Relaxed surfaces of Ca2PN3 (Cmce)

Miller indices refer to the conventional cell with roughly a = 5.2 Å, b = 10.3 Å, c = 11.3 Å. A slab's termination, or an adsorbate's site, needn't be the most stable one. Unless it was free, the lattice is the bulk crystal's, which may come from another functional.

A (010) slab (16 Ca, 24 N and 8 P atoms), relaxed in r2SCAN:
48
Lattice="5.1883 0 0 0 11.2509 0 0 0 24.2412" pbc="T T F"
Ca 2.594 7.165 7.67
Ca 0 9.711 7.67
N 0 7.239 7.879
N 2.594 9.638 7.879
Ca 2.594 0.802 8.386
Ca 0 4.823 8.386
N 0 0.526 8.646
N 2.594 5.099 8.646
N 1.297 2.813 9.132
N 3.891 2.813 9.132
P 0 7.483 9.492
P 2.594 9.393 9.492
P 0 1.858 9.567
P 2.594 3.767 9.567
N 1.297 8.438 9.958
N 3.891 8.438 9.958
N 0 6.182 10.458
N 2.594 10.694 10.458
Ca 2.594 6.448 10.746
Ca 0 10.429 10.746
N 0 1.582 11.189
N 2.594 4.044 11.189
Ca 2.594 1.618 11.565
Ca 0 4.007 11.565
Ca 0 7.243 12.676
Ca 2.594 9.633 12.676
N 2.594 7.207 13.053
N 0 9.669 13.053
Ca 0 0.822 13.495
Ca 2.594 4.803 13.495
N 2.594 0.557 13.784
N 0 5.068 13.784
N 1.297 2.813 14.283
N 3.891 2.813 14.283
P 2.594 1.858 14.75
P 0 3.768 14.75
P 2.594 7.483 14.674
P 0 9.393 14.674
N 1.297 8.438 15.11
N 3.891 8.438 15.11
N 2.594 6.152 15.595
N 0 10.725 15.595
Ca 0 6.428 15.856
Ca 2.594 10.449 15.856
N 2.594 1.613 16.362
N 0 4.012 16.362
Ca 0 1.54 16.571
Ca 2.594 4.085 16.571

A (101) slab (40 Ca, 60 N and 20 P atoms), relaxed in r2SCAN:
120
Lattice="10.3013 0 0 0 12.3896 0 0 0 25.9989" pbc="T T F"
N 0.927 4.59 7.823
N 9.374 10.784 7.823
Ca 5.739 4.788 7.902
P 2.452 4.872 7.918
Ca 4.562 10.983 7.902
P 7.849 11.066 7.918
N 3.548 3.738 8.021
N 6.754 9.932 8.021
Ca 8.923 4.125 8.065
Ca 1.378 10.32 8.065
N 2.606 0.058 8.195
N 7.696 6.252 8.195
N 7.225 0.122 8.325
N 3.077 6.316 8.325
Ca 1.391 2.189 8.424
Ca 8.91 8.384 8.424
N 6.819 2.808 8.514
N 3.483 9.002 8.514
N 9.372 1.871 8.95
N 0.929 8.066 8.95
P 7.785 1.611 9.017
Ca 4.65 1.817 9.036
P 2.516 7.806 9.017
Ca 5.651 8.012 9.036
P 7.61 6.036 9.815
P 2.692 12.23 9.815
Ca 0.554 5.858 10.026
Ca 9.747 12.052 10.026
N 6.012 5.769 10.167
N 4.289 11.964 10.167
N 8.655 4.894 10.381
N 1.647 11.089 10.381
Ca 3.759 5.144 10.452
Ca 6.543 11.338 10.452
N 2.159 1.285 10.564
N 7.331 1.266 10.621
N 2.97 7.461 10.621
N 8.142 7.48 10.564
N 1.677 3.874 10.915
N 8.624 10.069 10.915
Ca 6.606 3.596 11.042
Ca 3.695 9.791 11.042
N 4.251 2.899 11.275
Ca 9.807 2.906 11.271
Ca 0.494 9.101 11.271
N 6.05 9.093 11.275
P 2.636 2.665 11.393
P 7.665 8.86 11.393
P 7.799 0.943 12.205
P 2.502 7.138 12.205
N 9.399 0.686 12.333
N 0.902 6.881 12.333
Ca 4.602 0.708 12.358
Ca 5.699 6.903 12.358
Ca 8.87 6.192 12.627
Ca 1.432 12.387 12.627
N 3.482 5.964 12.757
N 6.82 12.159 12.757
N 2.227 2.334 12.999
N 7.33 2.334 12.999
N 2.972 8.529 12.999
N 8.074 8.529 12.999
N 6.82 4.899 13.242
N 3.482 11.094 13.242
Ca 1.432 4.671 13.372
Ca 8.87 10.866 13.372
Ca 4.602 3.96 13.641
Ca 5.699 10.155 13.641
N 9.399 3.983 13.665
N 0.902 10.177 13.665
P 7.799 3.725 13.794
P 2.502 9.92 13.794
P 2.636 2.003 14.606
P 7.665 8.198 14.606
N 4.251 1.77 14.724
Ca 9.807 1.762 14.728
Ca 0.494 7.957 14.728
N 6.05 7.965 14.724
Ca 6.606 1.073 14.957
Ca 3.695 7.267 14.957
N 1.677 0.794 15.083
N 8.624 6.989 15.083
N 2.159 3.383 15.434
N 7.331 3.403 15.378
N 2.97 9.597 15.378
N 8.142 9.578 15.434
Ca 6.543 5.72 15.547
Ca 3.759 11.915 15.547
N 1.647 5.97 15.618
N 8.655 12.164 15.618
N 4.289 5.094 15.832
N 6.012 11.289 15.832
Ca 9.747 5.006 15.973
Ca 0.554 11.2 15.973
P 2.692 4.828 16.184
P 7.61 11.022 16.184
N 9.372 2.798 17.049
Ca 4.65 2.852 16.963
P 7.785 3.057 16.982
N 0.929 8.992 17.049
Ca 5.651 9.046 16.963
P 2.516 9.252 16.982
N 6.819 1.861 17.485
N 3.483 8.056 17.485
Ca 1.391 2.479 17.575
Ca 8.91 8.674 17.575
N 7.225 4.547 17.674
N 3.077 10.742 17.674
N 2.606 4.611 17.803
N 7.696 10.806 17.803
Ca 8.923 0.543 17.934
Ca 1.378 6.738 17.934
N 3.548 0.931 17.977
N 6.754 7.126 17.977
P 7.849 5.992 18.081
Ca 4.562 6.075 18.097
P 2.452 12.187 18.081
Ca 5.739 12.27 18.097
N 0.927 0.079 18.176
N 9.374 6.274 18.176
